Relaxed surfaces of CaCu5 (P6/mmm)

Miller indices refer to the conventional cell with roughly a = 5.0 Å, c = 4.0 Å. A slab's termination, or an adsorbate's site, needn't be the most stable one. Unless it was free, the lattice is the bulk crystal's, which may come from another functional.

A (0001) slab (3 Ca and 15 Cu atoms), relaxed in RPBE with the first 9 atoms held:
18
Lattice="5.1923 0 0 -2.5962 4.4967 0 0 0 25.2732" pbc="T T F"
Cu 2.596 0 6.314
Cu -1.298 2.248 6.314
Cu 1.298 2.248 6.314
Ca 0 0 8.209
Cu 2.596 1.499 8.319
Cu 0 2.998 8.319
Cu 2.596 0 10.361
Cu -1.298 2.248 10.361
Cu 1.298 2.248 10.361
Ca 0 0 12.408
Cu 2.596 1.499 12.419
Cu 0 2.998 12.419
Cu 2.596 0 14.474
Cu -1.298 2.248 14.474
Cu 1.298 2.248 14.474
Ca 0 0 16.439
Cu 2.596 1.499 16.515
Cu 0 2.998 16.515

A (0001) slab with S added as an adsorbate (9 Ca, 45 Cu and 1 S atoms), relaxed in RPBE with the first 27 atoms held:
55
Lattice="0 8.9933 0 -7.7885 4.4967 0 0 0 25.2732" pbc="T T F"
Cu -3.894 2.248 6.314
Cu -1.298 2.248 6.314
Cu -5.192 4.497 6.314
Cu 0 4.497 6.314
Cu -6.49 6.745 6.314
Cu -3.894 6.745 6.314
Cu -1.298 6.745 6.314
Cu -2.596 8.993 6.314
Cu -6.49 11.242 6.314
Ca 0 0 8.209
Ca -2.596 4.497 8.209
Ca -5.192 8.993 8.209
Cu -2.596 1.499 8.319
Cu -5.192 2.998 8.319
Cu 0 2.998 8.319
Cu -5.192 5.996 8.319
Cu 0 5.996 8.319
Cu -2.596 7.494 8.319
Cu -3.894 2.248 10.361
Cu -1.298 2.248 10.361
Cu -5.192 4.497 10.361
Cu 0 4.497 10.361
Cu -6.49 6.745 10.361
Cu -3.894 6.745 10.361
Cu -1.298 6.745 10.361
Cu -2.596 8.993 10.361
Cu -6.49 11.242 10.361
Cu -5.159 2.986 12.409
Cu -5.225 6.007 12.409
Cu -0.006 5.961 12.409
Cu -7.783 7.498 12.42
Cu -2.59 7.529 12.409
Ca -5.192 8.993 12.395
Cu -2.602 10.489 12.42
Ca -2.603 4.508 12.458
Ca -7.782 13.478 12.458
Cu -1.298 2.248 14.443
Cu -5.192 4.497 14.448
Cu -3.89 6.738 14.427
Cu -1.298 6.745 14.448
Cu -6.495 11.249 14.427
Cu -6.48 6.759 14.498
Cu -7.771 8.995 14.498
Cu -2.614 8.992 14.498
Cu -3.904 11.227 14.498
Ca -5.192 8.993 16.416
Cu -5.089 5.947 16.472
Cu -2.606 7.38 16.472
Cu -7.725 7.531 16.518
Cu -2.66 10.455 16.518
Cu -7.779 10.606 16.472
Cu -5.296 12.04 16.472
Ca -0.055 0.095 16.787
Ca -2.542 4.402 16.787
S -1.298 2.248 18.143

A (0001) slab with S added as an adsorbate (9 Ca, 45 Cu and 1 S atoms), relaxed in RPBE with the first 27 atoms held:
55
Lattice="0 8.9933 0 -7.7885 4.4967 0 0 0 25.2732" pbc="T T F"
Ca 0 0 6.335
Cu -2.596 1.499 6.264
Cu -5.192 2.998 6.264
Cu 0 2.998 6.264
Ca -2.596 4.497 6.335
Cu -5.192 5.996 6.264
Cu 0 5.996 6.264
Cu -2.596 7.494 6.264
Ca -5.192 8.993 6.335
Cu -3.894 2.248 8.306
Cu -1.298 2.248 8.306
Cu -5.192 4.497 8.306
Cu 0 4.497 8.306
Cu -6.49 6.745 8.306
Cu -3.894 6.745 8.306
Cu -1.298 6.745 8.306
Cu -2.596 8.993 8.306
Cu -6.49 11.242 8.306
Ca 0 0 10.361
Cu -2.596 1.499 10.361
Cu -5.192 2.998 10.361
Cu 0 2.998 10.361
Ca -2.596 4.497 10.361
Cu -5.192 5.996 10.361
Cu 0 5.996 10.361
Cu -2.596 7.494 10.361
Ca -5.192 8.993 10.361
Cu -3.896 2.249 12.418
Cu -1.301 2.247 12.413
Cu -5.192 4.494 12.418
Cu 0 4.5 12.413
Cu -6.488 6.743 12.413
Cu -3.897 6.743 12.413
Cu -1.295 6.743 12.413
Cu -2.596 8.996 12.413
Cu -6.488 11.243 12.418
Cu 0 2.998 14.424
Cu -2.596 7.494 14.424
Ca -0.005 0.003 14.534
Cu -2.642 1.525 14.459
Cu -5.192 2.998 14.483
Ca -2.591 4.5 14.534
Cu -5.192 5.943 14.459
Ca -5.192 8.987 14.534
Cu -7.743 10.519 14.459
Cu -1.257 2.219 16.422
Cu -0.046 4.476 16.422
Cu -1.339 6.716 16.422
Cu -6.486 6.795 16.422
Cu -3.899 6.795 16.422
Cu -2.55 8.972 16.422
Cu -3.789 2.188 16.573
Cu -5.192 4.618 16.573
Cu -6.595 11.181 16.573
S -5.192 2.998 18.079

A (0001) slab (9 Ca and 45 Cu atoms), relaxed in RPBE with the first 27 atoms held:
54
Lattice="0 8.9933 0 -7.7885 4.4967 0 0 0 25.2732" pbc="T T F"
Cu -3.894 2.248 6.314
Cu -1.298 2.248 6.314
Cu -5.192 4.497 6.314
Cu 0 4.497 6.314
Cu -6.49 6.745 6.314
Cu -3.894 6.745 6.314
Cu -1.298 6.745 6.314
Cu -2.596 8.993 6.314
Cu -6.49 11.242 6.314
Ca 0 0 8.209
Ca -2.596 4.497 8.209
Ca -5.192 8.993 8.209
Cu -2.596 1.499 8.319
Cu -5.192 2.998 8.319
Cu 0 2.998 8.319
Cu -5.192 5.996 8.319
Cu 0 5.996 8.319
Cu -2.596 7.494 8.319
Cu -3.894 2.248 10.361
Cu -1.298 2.248 10.361
Cu -5.192 4.497 10.361
Cu 0 4.497 10.361
Cu -6.49 6.745 10.361
Cu -3.894 6.745 10.361
Cu -1.298 6.745 10.361
Cu -2.596 8.993 10.361
Cu -6.49 11.242 10.361
Ca 0 0 12.4
Cu -2.596 1.499 12.415
Cu -5.192 2.998 12.415
Cu 0 2.998 12.415
Ca -2.596 4.497 12.4
Cu -5.192 5.996 12.415
Cu 0 5.995 12.415
Cu -2.596 7.495 12.415
Ca -5.192 8.993 12.399
Cu -3.894 2.248 14.466
Cu -1.298 2.248 14.466
Cu -5.192 4.497 14.466
Cu 0 4.497 14.466
Cu -6.49 6.745 14.466
Cu -3.894 6.745 14.466
Cu -1.298 6.745 14.466
Cu -2.596 8.993 14.466
Cu -6.49 11.242 14.466
Ca 0 0 16.413
Ca -2.596 4.497 16.413
Ca -5.192 8.993 16.413
Cu -2.596 1.499 16.505
Cu -5.192 2.998 16.505
Cu 0 2.998 16.505
Cu -5.193 5.996 16.505
Cu 0 5.995 16.505
Cu -2.596 7.495 16.505
